Relaxed structures: P63mc AlN(10-10) on I41/amd YVO4(110)

2 cells of AlN(10-10) on 1 of YVO4(110), with [1-213] along [1-1-1]; the film is strained by +1.3% and +1.0% in the plane and −0.6% along its normal. The learned potential PET-MAD placed the film on the substrate, for up to three pairs of terminations. DFT then relaxed up to 6 Å on each side of the interface, with the rest of the substrate held and the rest of the film rigid, and the same atoms of each slab alone.

The interface (28 Al, 28 N, 32 O, 8 V and 8 Y atoms), relaxed in r2SCAN+rVV10:
104
Lattice="5.9249 0 0 -2.5927 5.3275 0 0 0 51.2" pbc="T T F"
O 4.615 1.211 6.615
O -1.274 4.115 6.607
V -1.297 2.665 7.478
Y 2.96 0.001 7.707
O 3.195 2.297 8.428
O 0.129 3.033 8.438
O 1.379 0.421 9.199
O 1.947 4.912 9.205
V 0 0.001 10.116
Y 1.666 2.664 10.063
O -0.196 1.411 11.037
O 3.533 3.914 11.03
O 2.764 1.415 11.684
O 0.569 3.912 11.686
V 2.962 0 12.616
Y -1.296 2.664 12.616
O 4.33 0.435 13.545
O -0.998 4.892 13.545
O 0.298 2.228 14.199
O 3.034 3.099 14.199
Y 0 0 15.128
V 1.666 2.664 15.128
O 1.873 1.244 16.056
O 1.459 4.084 16.056
O 4.836 1.244 16.71
O -1.504 4.084 16.71
Y 2.962 0 17.639
V -1.296 2.664 17.639
O 3.261 2.228 18.568
O 0.071 3.099 18.568
O 1.368 0.435 19.222
O 1.964 4.892 19.222
V 0 0 20.151
Y 1.666 2.664 20.151
O -0.206 1.411 21.076
O 3.53 3.9 21.075
O 2.783 1.416 21.741
O 0.62 3.847 21.781
Y 4.573 2.719 22.645
V 0.441 5.315 22.661
O 4.459 0.45 23.505
O -0.948 4.88 23.516
O 3.481 3.08 24.556
Y 3.27 5.189 25.272
O 1.669 1.195 25.448
V 2.734 2.296 25.981
O 4.508 1.327 26.124
O 1.599 3.72 26.229
Al 0.4 3.912 27.684
N -1.291 4.809 27.666
Al 4.553 1.271 27.882
N 2.934 2.21 27.889
Al 1.574 1.12 28.598
N 0.041 2.248 28.598
Al 3.31 3.91 28.637
N 1.69 4.923 28.666
N 2.117 0.879 30.417
Al -0.483 2.561 30.412
N 3.811 3.555 30.431
Al 1.153 5.212 30.44
N 5.098 0.906 31.294
Al 2.462 2.535 31.291
N 0.849 3.559 31.302
Al -1.807 5.205 31.309
Al 4.588 1.212 33.09
N 2.969 2.225 33.096
Al 0.329 3.876 33.09
N -1.29 4.889 33.096
Al 1.626 1.212 33.973
N 0.007 2.225 33.967
Al 3.292 3.876 33.973
N 1.673 4.889 33.967
N 2.136 0.893 35.764
Al -0.504 2.544 35.759
N 3.802 3.557 35.764
Al 1.162 5.208 35.759
N 5.099 0.893 36.636
Al 2.459 2.544 36.642
N 0.84 3.557 36.636
Al -1.8 5.208 36.642
Al 4.588 1.212 38.428
N 2.969 2.225 38.433
Al 0.329 3.876 38.428
N -1.29 4.889 38.433
Al 1.626 1.212 39.311
N 0.007 2.225 39.305
Al 3.292 3.876 39.311
N 1.673 4.889 39.305
N 2.142 0.889 41.108
Al -0.492 2.536 41.103
N 3.808 3.553 41.108
Al 1.174 5.2 41.103
Al 2.448 2.551 41.935
Al -1.81 5.214 41.935
N 5.099 0.892 41.963
N 0.841 3.556 41.963
Al 4.617 1.195 43.838
N 2.993 2.209 43.789
Al 0.358 3.858 43.838
N -1.266 4.872 43.789
Al 1.522 1.276 44.39
Al 3.188 3.94 44.39
N 0.034 2.208 44.572
N 1.7 4.872 44.572

The strained slab of P63mc AlN(10-10) alone (28 Al and 28 N atoms), relaxed in r2SCAN+rVV10:
56
Lattice="5.9249 0 0 -2.5927 5.3275 0 0 0 30.24" pbc="T T F"
N 3.019 2.217 6.742
N -1.239 4.881 6.742
Al 4.507 1.287 6.926
Al 0.248 3.951 6.926
Al 1.678 1.203 7.474
N 0.055 2.219 7.534
Al 3.345 3.867 7.474
N 1.721 4.883 7.535
N 2.16 0.902 9.352
Al -0.49 2.56 9.376
N 3.826 3.566 9.352
Al 1.176 5.223 9.376
N 5.126 0.9 10.212
Al 2.493 2.547 10.208
N 0.867 3.564 10.213
Al -1.766 5.21 10.208
Al 4.61 1.222 12.009
N 2.991 2.235 12.015
Al 0.351 3.886 12.009
N -1.268 4.899 12.015
Al 1.648 1.222 12.893
N 0.029 2.235 12.886
Al 3.314 3.886 12.893
N 1.695 4.899 12.886
N 2.158 0.903 14.684
Al -0.482 2.554 14.678
N 3.824 3.567 14.684
Al 1.184 5.218 14.678
N 5.121 0.903 15.555
Al 2.481 2.554 15.562
N 0.862 3.567 15.555
Al -1.778 5.218 15.562
Al 4.61 1.222 17.347
Al 0.351 3.886 17.347
N 2.991 2.235 17.353
N -1.268 4.899 17.353
Al 1.648 1.222 18.231
N 0.029 2.235 18.224
Al 3.314 3.886 18.231
N 1.695 4.899 18.224
N 2.164 0.899 20.027
Al -0.47 2.547 20.023
N 3.83 3.563 20.027
Al 1.196 5.21 20.023
N 5.121 0.902 20.882
Al 2.47 2.561 20.855
N 0.863 3.566 20.882
Al -1.788 5.225 20.855
N 3.015 2.219 22.709
N -1.244 4.883 22.709
Al 4.639 1.205 22.757
Al 0.38 3.869 22.757
Al 1.544 1.287 23.31
Al 3.21 3.95 23.31
N 0.056 2.218 23.491
N 1.722 4.882 23.491
